Relaxed structures: Cmcm Gd3NbO7(100) on Fm-3m MgS(100)

1 cell of Gd3NbO7(100) on 6 of MgS(100), with [001] along [011]; the film is strained by +4.2% and −2.5% in the plane and +0.9% along its normal. The learned potential PET-MAD placed the film on the substrate, for up to three pairs of terminations. DFT then relaxed up to 6 Å on each side of the interface, with the rest of the substrate held and the rest of the film rigid, and the same atoms of each slab alone.

The interface (30 Gd, 42 Mg, 10 Nb, 70 O and 42 S atoms), relaxed in r2SCAN+rVV10:
194
Lattice="7.3259 0 0 0 10.9889 0 0 0 50.4" pbc="T T F"
S 1.83 1.828 7.12
S 5.493 1.828 7.12
S 1.83 5.491 7.12
S 5.493 5.491 7.12
S 1.83 9.153 7.12
S 5.493 9.153 7.12
Mg 3.66 -0.001 7.304
Mg 7.323 -0.001 7.304
Mg 3.66 3.662 7.304
Mg 7.323 3.662 7.304
Mg 3.66 7.325 7.304
Mg 7.323 7.325 7.304
Mg 1.831 1.831 9.732
Mg 5.494 1.831 9.732
Mg 1.831 5.494 9.732
Mg 5.494 5.494 9.732
Mg 1.831 9.156 9.732
Mg 5.494 9.156 9.732
S -0.001 3.66 9.811
S 3.662 3.66 9.811
S -0.001 7.323 9.811
S 3.662 7.323 9.811
S -0.001 10.986 9.811
S 3.662 10.986 9.811
Mg 0 0 12.375
Mg 3.663 0 12.375
S 1.831 1.831 12.375
S 5.494 1.831 12.375
Mg 0 3.663 12.375
Mg 3.663 3.663 12.375
S 1.831 5.494 12.375
S 5.494 5.494 12.375
Mg 0 7.326 12.375
Mg 3.663 7.326 12.375
S 1.831 9.157 12.375
S 5.494 9.157 12.375
S 0 0 14.965
S 3.663 0 14.965
Mg 1.831 1.831 14.965
Mg 5.494 1.831 14.965
S 0 3.663 14.965
S 3.663 3.663 14.965
Mg 1.831 5.494 14.965
Mg 5.494 5.494 14.965
S 0 7.326 14.965
S 3.663 7.326 14.965
Mg 1.831 9.157 14.965
Mg 5.494 9.157 14.965
Mg 0 0 17.556
Mg 3.663 0 17.556
S 1.831 1.831 17.556
S 5.494 1.831 17.556
Mg 0 3.663 17.556
Mg 3.663 3.663 17.556
S 1.831 5.494 17.556
S 5.494 5.494 17.556
Mg 0 7.326 17.556
Mg 3.663 7.326 17.556
S 1.831 9.157 17.556
S 5.494 9.157 17.556
S 3.658 3.616 20.032
Mg 1.792 5.55 20.121
Mg 5.467 9.116 20.146
S 3.684 0.019 20.152
Mg 1.794 1.84 20.155
Mg 5.541 1.863 20.17
S 0.005 3.652 20.189
Mg 5.494 5.488 20.196
S 3.673 7.328 20.172
S 7.286 7.349 20.202
S 0 10.984 20.152
Mg 1.857 9.101 20.25
Mg 3.442 3.755 22.38
Mg 0.097 0.014 22.614
S 1.824 5.549 22.627
Mg 3.632 10.981 22.616
S 5.359 5.339 22.752
S 5.521 9.218 22.85
S 1.896 1.845 22.906
S 5.527 1.795 22.941
Mg 0.026 7.23 22.864
S 1.846 9.198 22.864
Mg 0.215 3.793 23.133
Mg 3.575 7.239 23.17
O 7.094 6.924 24.828
Gd 5.058 3.547 25.081
O 7.239 4.218 25.152
O 3.902 7.262 25.189
O 3.102 4.542 25.418
Gd 5.685 8.485 25.495
Nb 7.209 5.714 26.333
O 5.18 2.079 26.609
O 5.312 5.253 26.628
Nb 3.394 5.963 26.563
O 1.524 10.151 26.597
O 1.58 6.524 26.807
O 5.228 10.214 26.758
O 1.622 1.904 26.954
Gd 3.305 0.529 27.052
Gd 7.144 0.624 27.076
O 6.625 7.667 27.399
O 0.026 4.705 28.09
O 3.628 7.436 28.09
Gd 1.48 8.542 28.105
O 3.321 4.73 28.228
Gd 5.347 3.546 28.462
Gd 1.63 3.224 28.674
Gd 5.224 8.953 28.721
O 7.309 10.206 28.929
O 6.846 1.882 28.974
O 3.103 10.205 28.994
O 3.779 1.86 29.065
Gd 3.426 6.103 30.075
O 1.562 7.479 30.316
Nb 3.429 0.528 30.424
O 1.606 1.288 30.438
O 5.254 4.627 30.446
O 5.315 7.53 30.392
Nb 7.108 0.51 30.474
O 1.654 4.557 30.49
O 5.253 10.746 30.453
Gd 7.139 5.988 30.725
O 6.784 1.921 31.764
O 0.086 10.092 31.757
O 3.248 10.16 31.946
O 3.62 1.849 31.952
Gd 1.541 3.089 32.177
Gd 5.327 8.932 32.176
Gd 5.207 3.421 32.431
Gd 1.661 8.588 32.428
O 7.288 4.671 32.662
O 6.908 7.352 32.663
O 3.116 4.599 32.85
O 3.75 7.423 32.853
Gd 3.424 0.5 33.873
Nb 3.438 6.01 34.118
O 1.6 1.891 34.177
O 5.272 2.089 34.181
O 5.262 5.243 34.176
Nb 7.101 6.007 34.225
O 1.602 6.774 34.175
O 1.606 9.924 34.177
O 5.263 10.122 34.179
Gd 7.085 0.526 34.475
O 0.086 4.598 35.504
O 6.784 7.415 35.511
O 3.248 4.665 35.693
O 3.62 7.343 35.699
Gd 5.327 3.438 35.923
Gd 1.541 8.583 35.923
Gd 1.661 3.094 36.174
Gd 5.207 8.916 36.177
O 6.908 1.858 36.409
O 7.288 10.166 36.408
O 3.75 1.929 36.599
O 3.116 10.094 36.596
Gd 3.424 5.994 37.619
Nb 3.438 0.516 37.865
O 1.602 1.279 37.921
O 1.606 4.43 37.923
O 5.263 4.628 37.925
O 1.6 7.386 37.923
O 5.272 7.584 37.927
O 5.262 10.738 37.922
Nb 7.101 0.512 37.971
Gd 7.085 6.021 38.221
O 0.151 10.193 39.323
O 3.679 1.826 39.394
O 6.766 1.824 39.401
O 3.155 10.146 39.418
Gd 1.522 3.107 39.631
Gd 5.276 8.791 39.714
Gd 1.672 8.475 39.875
O 7.228 4.625 40.047
O 3.67 7.274 40.088
O 6.975 7.325 40.12
Gd 5.168 3.495 40.154
O 3.037 4.304 40.82
Gd 3.515 0.462 41.207
Gd 7.002 0.532 41.316
O 5.329 10.224 41.361
O 1.645 1.802 41.6
O 5.293 5.441 41.593
O 1.683 6.866 41.602
Nb 7.158 5.934 41.744
O 5.086 1.98 41.784
Nb 3.644 6.436 41.933
O 1.368 9.905 41.904
Gd 2.457 3.551 42.722
O 0.559 4.5 42.674
O 3.646 8.013 42.875
O 6.946 7.212 43.109
Gd 1.474 8.302 43.211
O 3.184 5.404 43.438

The strained slab of Cmcm Gd3NbO7(100) alone (30 Gd, 10 Nb and 70 O atoms), relaxed in r2SCAN+rVV10:
110
Lattice="7.3259 0 0 0 10.9889 0 0 0 32" pbc="T T F"
O 3.563 4.928 6.85
O 6.727 6.251 6.776
Gd 5.531 4.023 6.874
Gd 6.426 8.505 7.302
O 4.339 7.611 7.457
O 0.282 3.959 7.971
O 0.842 9.73 7.975
O 5.238 2.224 8.116
Nb 3.6 6.164 8.277
O 1.702 6.719 8.353
O 5.324 10.177 8.401
Nb 0.066 5.741 8.503
O 1.76 1.641 8.691
O 5.363 5.227 8.675
Gd 7.167 0.606 8.761
Gd 3.664 0.736 8.795
O 6.747 7.631 9.289
O 3.22 4.739 9.886
Gd 1.523 8.588 9.904
O 3.549 7.425 10.017
Gd 1.552 3.283 10.247
Gd 5.309 3.592 10.26
O 7.288 4.991 10.328
Gd 5.165 8.911 10.395
O 0.039 10.246 10.628
O 3.114 10.265 10.586
O 6.832 1.905 10.653
O 3.843 1.867 10.777
Gd 3.363 6.046 11.832
O 1.514 7.474 12.044
Nb 3.385 0.523 12.142
O 1.595 1.226 12.126
O 5.331 7.538 12.102
O 5.231 10.708 12.115
Nb 7.06 0.491 12.173
O 1.709 4.435 12.182
O 5.162 4.622 12.21
Gd 7.097 5.976 12.427
O 6.769 1.906 13.466
O 0.07 10.078 13.459
O 3.232 10.145 13.648
O 3.604 1.834 13.654
Gd 1.526 3.074 13.879
Gd 5.311 8.917 13.878
Gd 5.191 3.407 14.132
Gd 1.645 8.574 14.13
O 7.272 4.657 14.364
O 6.892 7.338 14.365
O 3.101 4.585 14.552
O 3.734 7.408 14.555
Gd 3.408 0.485 15.575
Nb 3.422 5.996 15.82
O 1.584 1.877 15.879
O 5.256 2.075 15.883
O 5.246 5.229 15.877
Nb 7.085 5.992 15.927
O 1.586 6.759 15.877
O 1.591 9.909 15.879
O 5.247 10.108 15.88
Gd 7.07 0.512 16.177
O 0.07 4.583 17.205
O 6.769 7.4 17.212
O 3.232 4.651 17.395
O 3.604 7.329 17.4
Gd 5.311 3.423 17.624
Gd 1.526 8.569 17.625
Gd 1.645 3.079 17.876
Gd 5.191 8.901 17.879
O 6.892 1.843 18.111
O 7.272 10.151 18.11
O 3.734 1.914 18.301
O 3.101 10.079 18.298
Gd 3.408 5.98 19.321
Nb 3.422 0.501 19.567
O 1.586 1.265 19.623
O 1.591 4.415 19.625
O 5.247 4.613 19.627
O 1.584 7.371 19.625
O 5.256 7.569 19.629
O 5.246 10.723 19.624
Nb 7.085 0.498 19.673
Gd 7.07 6.006 19.923
O 0.135 10.179 21.025
O 3.663 1.811 21.096
O 6.75 1.809 21.103
O 3.14 10.131 21.12
Gd 1.506 3.092 21.333
Gd 5.26 8.776 21.416
Gd 1.656 8.46 21.577
O 7.212 4.61 21.749
O 3.654 7.26 21.79
O 6.96 7.311 21.822
Gd 5.152 3.48 21.856
O 3.021 4.29 22.522
Gd 3.5 0.447 22.909
Gd 6.986 0.518 23.018
O 5.313 10.209 23.063
O 1.63 1.787 23.302
O 5.278 5.426 23.295
O 1.667 6.852 23.304
Nb 7.142 5.919 23.446
O 5.07 1.965 23.486
Nb 3.628 6.421 23.634
O 1.352 9.891 23.606
Gd 2.442 3.537 24.424
O 0.544 4.486 24.376
O 3.631 7.998 24.576
O 6.93 7.198 24.811
Gd 1.458 8.288 24.913
O 3.168 5.39 25.14

The interface (30 Gd, 42 Mg, 10 Nb, 70 O and 42 S atoms), relaxed in r2SCAN+rVV10:
194
Lattice="7.3259 0 0 0 10.9889 0 0 0 50.4" pbc="T T F"
S 1.83 1.828 6.91
S 5.493 1.828 6.91
S 1.83 5.491 6.91
S 5.493 5.491 6.91
S 1.83 9.153 6.91
S 5.493 9.153 6.91
Mg 3.66 -0.001 7.093
Mg 7.323 -0.001 7.093
Mg 3.66 3.662 7.093
Mg 7.323 3.662 7.093
Mg 3.66 7.325 7.093
Mg 7.323 7.325 7.093
Mg 1.831 1.831 9.521
Mg 5.494 1.831 9.521
Mg 1.831 5.494 9.521
Mg 5.494 5.494 9.521
Mg 1.831 9.156 9.521
Mg 5.494 9.156 9.521
S -0.001 3.66 9.601
S 3.662 3.66 9.601
S -0.001 7.323 9.601
S 3.662 7.323 9.601
S -0.001 10.986 9.601
S 3.662 10.986 9.601
Mg 0 0 12.165
Mg 3.663 0 12.165
S 1.831 1.831 12.165
S 5.494 1.831 12.165
Mg 0 3.663 12.165
Mg 3.663 3.663 12.165
S 1.831 5.494 12.165
S 5.494 5.494 12.165
Mg 0 7.326 12.165
Mg 3.663 7.326 12.165
S 1.831 9.157 12.165
S 5.494 9.157 12.165
S 0 0 14.755
S 3.663 0 14.755
Mg 1.831 1.831 14.755
Mg 5.494 1.831 14.755
S 0 3.663 14.755
S 3.663 3.663 14.755
Mg 1.831 5.494 14.755
Mg 5.494 5.494 14.755
S 0 7.326 14.755
S 3.663 7.326 14.755
Mg 1.831 9.157 14.755
Mg 5.494 9.157 14.755
Mg 0 0 17.345
Mg 3.663 0 17.345
S 1.831 1.831 17.345
S 5.494 1.831 17.345
Mg 0 3.663 17.345
Mg 3.663 3.663 17.345
S 1.831 5.494 17.345
S 5.494 5.494 17.345
Mg 0 7.326 17.345
Mg 3.663 7.326 17.345
S 1.831 9.157 17.345
S 5.494 9.157 17.345
S 3.665 7.336 19.835
Mg 5.484 1.882 19.931
S 0.002 3.657 19.929
Mg 1.778 5.463 19.937
S 7.316 7.361 19.903
Mg 5.474 9.188 19.948
S 0.007 10.969 19.928
S 3.674 0.016 20.028
Mg 1.835 1.873 20.02
S 3.642 3.68 19.997
Mg 5.525 5.425 19.963
Mg 1.867 9.179 19.96
Mg 3.699 7.161 22.195
Mg 7.279 7.325 22.385
Mg 0.084 10.981 22.377
S 5.602 1.835 22.502
S 5.471 5.477 22.533
S 1.766 1.884 22.61
S 1.762 5.639 22.551
Mg 3.418 3.853 22.721
S 1.883 9.098 22.666
S 5.522 9.079 22.661
Mg 3.607 0.188 22.789
Mg 0.088 3.804 22.902
O 3.827 0.03 24.723
O 3.449 3.865 24.854
O 7.11 3.906 24.949
Gd 5.205 2.545 25.019
Gd 3.782 8.757 24.953
O 4.135 6.548 25.391
Nb 3.518 5.122 26.331
O 1.628 5.598 26.417
O 2.08 9.073 26.371
Nb 7.171 4.896 26.609
O 5.445 1.238 26.674
O 5.281 4.232 26.724
O 5.146 9.322 26.665
O 1.512 0.99 26.881
Gd 3.437 10.937 26.912
Gd 7.097 10.672 26.992
O 6.773 6.596 27.406
O 3.588 6.445 28.04
Gd 1.593 7.641 28.023
O 0.079 3.801 28.101
O 3.232 3.755 28.076
Gd 5.306 2.632 28.464
Gd 5.237 7.972 28.466
Gd 1.666 2.231 28.673
O 0.044 9.265 28.754
O 6.849 0.933 28.932
O 3.775 1.001 29.019
O 3.094 9.272 28.963
Gd 3.412 5.165 29.954
O 1.578 6.561 30.221
O 5.333 6.636 30.271
O 5.287 9.804 30.315
Nb 3.443 10.539 30.338
O 1.628 0.344 30.36
O 1.645 3.636 30.416
O 5.26 3.745 30.399
Nb 7.113 10.568 30.386
Gd 7.137 5.098 30.67
O 6.805 0.984 31.68
O 0.107 9.156 31.673
O 3.64 0.913 31.868
O 3.269 9.223 31.862
Gd 1.562 2.152 32.093
Gd 5.348 7.996 32.092
Gd 5.228 2.485 32.347
Gd 1.682 7.652 32.344
O 7.309 3.735 32.578
O 6.929 6.416 32.579
O 3.137 3.663 32.766
O 3.77 6.487 32.769
Gd 3.444 10.552 33.789
Nb 3.458 5.074 34.035
O 1.621 0.955 34.093
O 5.293 1.153 34.097
O 5.283 4.307 34.092
Nb 7.122 5.071 34.141
O 1.623 5.838 34.091
O 1.627 8.988 34.093
O 5.284 9.186 34.095
Gd 7.106 10.579 34.391
O 0.107 3.662 35.419
O 6.805 6.479 35.426
O 3.269 3.729 35.609
O 3.64 6.407 35.614
Gd 5.348 2.501 35.839
Gd 1.562 7.647 35.839
Gd 1.682 2.158 36.09
Gd 5.228 7.979 36.093
O 6.929 0.921 36.325
O 7.309 9.229 36.324
O 3.77 0.992 36.515
O 3.137 9.157 36.513
Gd 3.444 5.058 37.535
O 1.623 0.343 37.837
O 1.627 3.493 37.839
O 5.284 3.692 37.841
O 1.621 6.449 37.839
O 5.293 6.647 37.843
O 5.283 9.801 37.838
Nb 3.458 10.568 37.781
Nb 7.122 10.565 37.887
Gd 7.106 5.084 38.138
O 6.727 0.947 39.148
O 0.165 9.194 39.24
O 3.74 0.914 39.297
O 3.202 9.239 39.354
Gd 1.513 2.127 39.619
Gd 5.395 8.051 39.586
Gd 5.215 2.518 39.843
Gd 1.68 7.625 39.798
O 7.207 3.712 39.957
O 6.913 6.389 40.05
O 3.863 6.486 40.243
O 3.133 3.608 40.378
Gd 3.578 10.636 41.135
O 1.615 0.639 41.18
O 1.665 5.842 41.337
O 5.332 9.305 41.344
Nb 3.568 5.125 41.454
Nb 7.119 5.011 41.599
O 5.236 1.232 41.682
Gd 7.266 10.332 41.7
O 5.296 4.223 41.764
O 1.642 8.726 41.888
O 0.506 3.592 42.588
O 7.008 6.263 43.013
Gd 6.354 2.12 43.222
O 3.37 5.738 43.217
Gd 1.636 7.058 43.161
O 7.13 0.32 43.601

The strained slab of Cmcm Gd3NbO7(100) alone (30 Gd, 10 Nb and 70 O atoms), relaxed in r2SCAN+rVV10:
110
Lattice="7.3259 0 0 0 10.9889 0 0 0 33.6" pbc="T T F"
O 3.763 10.503 7.188
Gd 5.311 2.999 7.684
O 7.051 4.342 7.71
Gd 3.763 8.496 7.833
O 3.287 3.647 8.002
O 4.251 6.278 8.06
O 5.434 1.406 9.11
O 2.107 9.051 9.114
Gd 3.413 0.117 9.206
Nb 3.435 5.087 9.211
O 1.617 5.793 9.243
Nb 7.148 5.069 9.43
O 5.077 9.377 9.419
O 1.442 1.041 9.502
O 5.301 4.262 9.538
Gd 7.019 10.756 9.697
O 6.724 6.742 10.223
O 3.597 6.499 10.811
Gd 1.568 7.698 10.832
O 3.232 3.802 10.888
O 0.099 3.869 10.855
Gd 5.293 2.636 11.159
Gd 5.183 8.076 11.275
Gd 1.655 2.234 11.36
O 0.021 9.348 11.476
O 3.761 0.967 11.609
O 6.808 0.977 11.594
O 3.035 9.21 11.816
Gd 3.417 5.193 12.737
O 1.614 0.421 13.042
O 1.565 6.569 12.968
O 5.329 6.663 13.013
O 5.284 9.868 13.028
Nb 3.444 10.589 13.012
O 1.638 3.634 13.124
O 5.258 3.749 13.094
Nb 7.132 10.604 13.107
Gd 7.135 5.109 13.376
O 6.799 1.024 14.391
O 0.1 9.196 14.384
O 3.634 0.952 14.579
O 3.262 9.263 14.574
Gd 1.556 2.192 14.804
Gd 5.341 8.035 14.803
Gd 5.221 2.525 15.058
Gd 1.675 7.692 15.055
O 7.302 3.774 15.289
O 6.922 6.455 15.29
O 3.13 3.702 15.477
O 3.764 6.526 15.48
Gd 3.438 10.592 16.5
Nb 3.452 5.113 16.746
O 1.614 0.994 16.804
O 5.286 1.193 16.808
O 5.276 4.346 16.803
O 1.616 5.877 16.802
O 1.62 9.027 16.804
O 5.277 9.225 16.806
Nb 7.115 5.11 16.852
Gd 7.099 10.618 17.102
O 0.1 3.701 18.131
O 6.799 6.518 18.138
O 3.262 3.769 18.32
O 3.634 6.447 18.326
Gd 5.341 2.541 18.55
Gd 1.556 7.686 18.55
Gd 1.675 2.197 18.801
Gd 5.221 8.019 18.804
O 6.922 0.961 19.036
O 7.302 9.269 19.035
O 3.764 1.032 19.226
O 3.13 9.197 19.224
Gd 3.438 5.098 20.246
O 1.616 0.383 20.548
O 5.276 9.841 20.549
Nb 3.452 10.608 20.492
O 1.62 3.533 20.55
O 5.277 3.731 20.552
O 1.614 6.489 20.55
O 5.286 6.687 20.554
Nb 7.115 10.604 20.598
Gd 7.099 5.124 20.849
O 6.72 0.987 21.859
O 3.733 0.954 22.008
O 0.158 9.234 21.951
O 3.195 9.279 22.066
Gd 1.506 2.167 22.331
Gd 5.388 8.091 22.297
Gd 1.673 7.665 22.509
Gd 5.209 2.557 22.554
O 7.2 3.752 22.668
O 6.906 6.428 22.761
O 3.856 6.526 22.954
O 3.127 3.647 23.089
Gd 3.571 10.675 23.846
O 1.608 0.679 23.892
O 1.658 5.882 24.048
O 5.325 9.345 24.056
Nb 3.561 5.165 24.165
Nb 7.112 5.051 24.31
O 5.229 1.272 24.394
Gd 7.259 10.371 24.411
O 5.29 4.262 24.476
O 1.635 8.766 24.599
O 0.5 3.631 25.3
O 7.002 6.303 25.724
Gd 6.348 2.16 25.933
O 3.363 5.778 25.928
Gd 1.629 7.097 25.872
O 7.123 0.36 26.312

The interface (30 Gd, 42 Mg, 10 Nb, 70 O and 42 S atoms), relaxed in r2SCAN+rVV10:
194
Lattice="7.3259 0 0 0 10.9889 0 0 0 50.4" pbc="T T F"
S 1.83 1.828 7.256
S 5.493 1.828 7.256
S 1.83 5.491 7.256
S 5.493 5.491 7.256
S 1.83 9.153 7.256
S 5.493 9.153 7.256
Mg 3.66 -0.001 7.44
Mg 7.323 -0.001 7.44
Mg 3.66 3.662 7.44
Mg 7.323 3.662 7.44
Mg 3.66 7.325 7.44
Mg 7.323 7.325 7.44
Mg 1.831 1.831 9.868
Mg 5.494 1.831 9.868
S -0.001 3.66 9.947
S 3.662 3.66 9.947
Mg 1.831 5.494 9.868
Mg 5.494 5.494 9.868
S -0.001 7.323 9.947
S 3.662 7.323 9.947
Mg 1.831 9.156 9.868
Mg 5.494 9.156 9.868
S -0.001 10.986 9.947
S 3.662 10.986 9.947
Mg 0 0 12.511
Mg 3.663 0 12.511
S 1.831 1.831 12.511
S 5.494 1.831 12.511
Mg 0 3.663 12.511
Mg 3.663 3.663 12.511
S 1.831 5.494 12.511
S 5.494 5.494 12.511
Mg 0 7.326 12.511
Mg 3.663 7.326 12.511
S 1.831 9.157 12.511
S 5.494 9.157 12.511
S 0 0 15.102
S 3.663 0 15.102
Mg 1.831 1.831 15.102
Mg 5.494 1.831 15.102
S 0 3.663 15.102
S 3.663 3.663 15.102
Mg 1.831 5.494 15.102
Mg 5.494 5.494 15.102
S 0 7.326 15.102
S 3.663 7.326 15.102
Mg 1.831 9.157 15.102
Mg 5.494 9.157 15.102
Mg 0 0 17.692
Mg 3.663 0 17.692
S 1.831 1.831 17.692
S 5.494 1.831 17.692
Mg 0 3.663 17.692
Mg 3.663 3.663 17.692
S 1.831 5.494 17.692
S 5.494 5.494 17.692
Mg 0 7.326 17.692
Mg 3.663 7.326 17.692
S 1.831 9.157 17.692
S 5.494 9.157 17.692
S -0.001 10.987 20.237
S 3.662 10.986 20.236
Mg 1.831 1.852 20.321
Mg 5.495 1.887 20.271
S 0.034 3.655 20.318
S 3.632 3.653 20.312
Mg 5.498 5.437 20.272
Mg 1.832 5.548 20.273
S 3.697 7.334 20.311
S 7.296 7.33 20.32
Mg 1.83 9.098 20.273
Mg 5.497 9.134 20.321
Mg 3.659 10.985 22.682
Mg 7.324 10.988 22.681
S 5.49 5.233 22.806
S 1.852 5.75 22.808
S 5.484 1.717 22.876
S 1.832 9.266 22.883
S 1.828 1.812 22.974
Mg 3.369 3.825 23.006
Mg 0.312 3.851 23.037
Mg 7.025 7.136 23.049
Mg 3.973 7.151 22.993
S 5.495 9.172 22.978
O 0.131 4.107 25.095
O 3.513 4.102 25.141
O 3.843 6.863 25.14
O 7.22 6.865 25.105
Gd 5.505 3.089 25.153
Gd 1.85 7.873 25.15
Nb 0.017 5.48 26.509
Nb 3.681 5.484 26.466
O 5.491 1.551 26.613
O 1.875 9.405 26.616
O 5.5 4.831 26.707
O 1.859 6.132 26.706
O 1.871 1.233 26.944
O 5.495 9.722 26.946
Gd 0.019 10.973 27.112
Gd 3.682 10.971 27.124
O 0.268 4.09 27.961
O 7.096 6.86 27.974
O 3.5 4.142 28.117
O 3.864 6.816 28.116
Gd 5.584 2.983 28.472
Gd 1.781 7.973 28.472
Gd 1.851 2.646 28.614
Gd 5.515 8.31 28.617
O 7.067 1.308 28.979
O 0.298 9.649 28.978
O 4.045 1.303 29.068
O 3.321 9.653 29.07
Gd 3.681 5.476 30.072
O 5.5 4.064 30.439
O 1.865 6.888 30.437
O 1.857 0.753 30.453
O 1.864 3.986 30.456
O 5.495 6.97 30.459
O 5.51 10.206 30.454
Nb 0.026 10.973 30.501
Nb 3.687 10.972 30.46
Gd 0.017 5.48 30.733
O 7.033 1.39 31.789
O 0.334 9.562 31.782
O 3.868 1.319 31.977
O 3.497 9.63 31.971
Gd 1.79 2.558 32.202
Gd 5.575 8.402 32.201
Gd 5.455 2.891 32.455
Gd 1.91 8.058 32.453
O 0.211 4.141 32.687
O 7.156 6.822 32.688
O 3.365 4.069 32.875
O 3.998 6.893 32.878
Gd 3.672 10.959 33.898
Nb 3.686 5.48 34.143
O 1.849 1.361 34.202
O 5.521 1.559 34.205
O 5.511 4.713 34.2
Nb 0.024 5.477 34.249
O 1.85 6.244 34.2
O 1.855 9.394 34.202
O 5.512 9.592 34.203
Gd 0.008 10.985 34.5
O 0.334 4.068 35.528
O 7.033 6.885 35.535
O 3.497 4.135 35.718
O 3.868 6.813 35.723
Gd 5.575 2.907 35.947
Gd 1.79 8.053 35.948
Gd 1.91 2.564 36.199
Gd 5.455 8.386 36.202
O 7.156 1.327 36.434
O 0.211 9.635 36.433
O 3.998 1.398 36.624
O 3.365 9.563 36.621
Gd 3.672 5.464 37.644
O 1.85 0.749 37.946
O 1.855 3.899 37.948
O 5.512 4.098 37.95
O 1.849 6.856 37.948
O 5.511 10.207 37.947
Nb 3.686 10.974 37.89
O 5.521 7.054 37.952
Nb 0.024 10.971 37.996
Gd 0.008 5.49 38.246
O 3.984 1.302 39.446
O 6.957 1.289 39.373
O 0.401 9.668 39.377
O 3.373 9.655 39.443
Gd 1.858 2.667 39.779
Gd 5.505 8.293 39.78
Gd 5.426 2.998 39.898
Gd 1.936 7.957 39.896
O 0.189 4.136 40.137
O 7.176 6.826 40.135
O 3.427 4.088 40.31
O 3.935 6.868 40.309
Gd 3.675 10.968 41.237
Gd 0.011 10.98 41.27
O 1.828 1.175 41.42
O 5.53 9.784 41.42
O 5.52 4.761 41.592
O 1.844 6.194 41.593
Nb 0.021 5.477 41.791
Nb 3.684 5.483 41.827
O 5.548 1.639 41.915
O 1.818 9.319 41.916
O 7.159 6.859 43.043
O 0.198 4.108 43.057
Gd 5.547 3.251 43.222
O 3.616 4.121 43.162
O 3.748 6.844 43.155
Gd 1.81 7.707 43.221

The strained slab of Cmcm Gd3NbO7(100) alone (30 Gd, 10 Nb and 70 O atoms), relaxed in r2SCAN+rVV10:
110
Lattice="7.3259 0 0 0 10.9889 0 0 0 32" pbc="T T F"
Gd 5.529 3.234 6.909
Gd 1.833 7.695 6.91
O 0.177 4.104 7.106
O 3.526 4.096 7.074
O 3.837 6.833 7.074
O 7.18 6.84 7.121
O 5.496 1.6 8.234
O 1.869 9.328 8.235
Nb 0.018 5.465 8.426
Nb 3.682 5.465 8.351
O 5.506 4.735 8.572
O 1.857 6.192 8.571
O 1.869 1.205 8.712
O 5.497 9.721 8.714
Gd 0.02 10.957 8.896
Gd 3.684 10.959 8.911
O 0.242 4.117 9.982
O 3.481 4.128 9.993
O 3.884 6.8 9.991
O 7.124 6.804 9.994
Gd 5.561 2.976 10.272
Gd 1.805 7.951 10.273
Gd 1.838 2.635 10.428
Gd 5.527 8.291 10.429
O 7.039 1.276 10.736
O 0.328 9.652 10.735
O 4.057 1.268 10.824
O 3.309 9.66 10.824
Gd 3.682 5.462 11.939
O 1.856 0.748 12.214
O 5.489 4.038 12.231
O 1.877 6.887 12.229
O 5.51 10.183 12.214
Nb 3.685 10.958 12.248
O 1.886 3.957 12.266
O 5.474 6.97 12.268
Nb 0.023 10.959 12.282
Gd 0.018 5.467 12.409
O 7.033 1.377 13.565
O 0.334 9.549 13.558
O 3.497 9.616 13.747
O 3.868 1.305 13.753
Gd 1.79 2.545 13.978
Gd 5.575 8.388 13.977
Gd 5.455 2.877 14.232
Gd 1.91 8.044 14.229
O 0.211 4.127 14.463
O 7.156 6.808 14.464
O 3.365 4.055 14.651
O 3.998 6.879 14.654
Gd 3.672 10.945 15.674
Nb 3.686 5.466 15.92
O 1.849 1.347 15.978
O 5.521 1.545 15.982
O 5.511 4.699 15.977
Nb 0.024 5.463 16.026
O 1.85 6.23 15.976
O 1.855 9.38 15.978
O 5.512 9.578 15.98
Gd 0.008 10.971 16.276
O 0.334 4.054 17.305
O 7.033 6.871 17.311
O 3.497 4.122 17.494
O 3.868 6.799 17.5
Gd 5.575 2.894 17.724
Gd 1.79 8.039 17.724
Gd 1.91 2.55 17.975
Gd 5.455 8.372 17.978
O 7.156 1.314 18.21
O 0.211 9.622 18.209
O 3.998 1.385 18.4
O 3.365 9.55 18.398
Gd 3.672 5.45 19.42
O 1.85 0.735 19.722
O 1.855 3.886 19.724
O 5.512 4.084 19.726
O 1.849 6.842 19.724
O 5.521 7.04 19.728
O 5.511 10.194 19.723
Nb 3.686 10.961 19.666
Nb 0.024 10.957 19.772
Gd 0.008 5.477 20.023
O 6.957 1.276 21.15
O 3.984 1.288 21.222
O 3.373 9.641 21.219
O 0.401 9.655 21.153
Gd 1.858 2.653 21.556
Gd 5.505 8.279 21.557
Gd 5.426 2.985 21.674
Gd 1.936 7.943 21.672
O 0.189 4.122 21.913
O 7.176 6.812 21.911
O 3.427 4.075 22.087
O 3.935 6.854 22.085
Gd 0.011 10.966 23.046
Gd 3.675 10.954 23.014
O 1.828 1.161 23.196
O 5.53 9.771 23.197
O 5.52 4.748 23.368
O 1.844 6.18 23.369
Nb 0.021 5.463 23.567
Nb 3.684 5.469 23.603
O 5.548 1.626 23.691
O 1.818 9.305 23.692
O 0.198 4.094 24.833
O 7.159 6.845 24.819
O 3.616 4.107 24.938
O 3.748 6.83 24.932
Gd 5.547 3.237 24.999
Gd 1.81 7.693 24.998
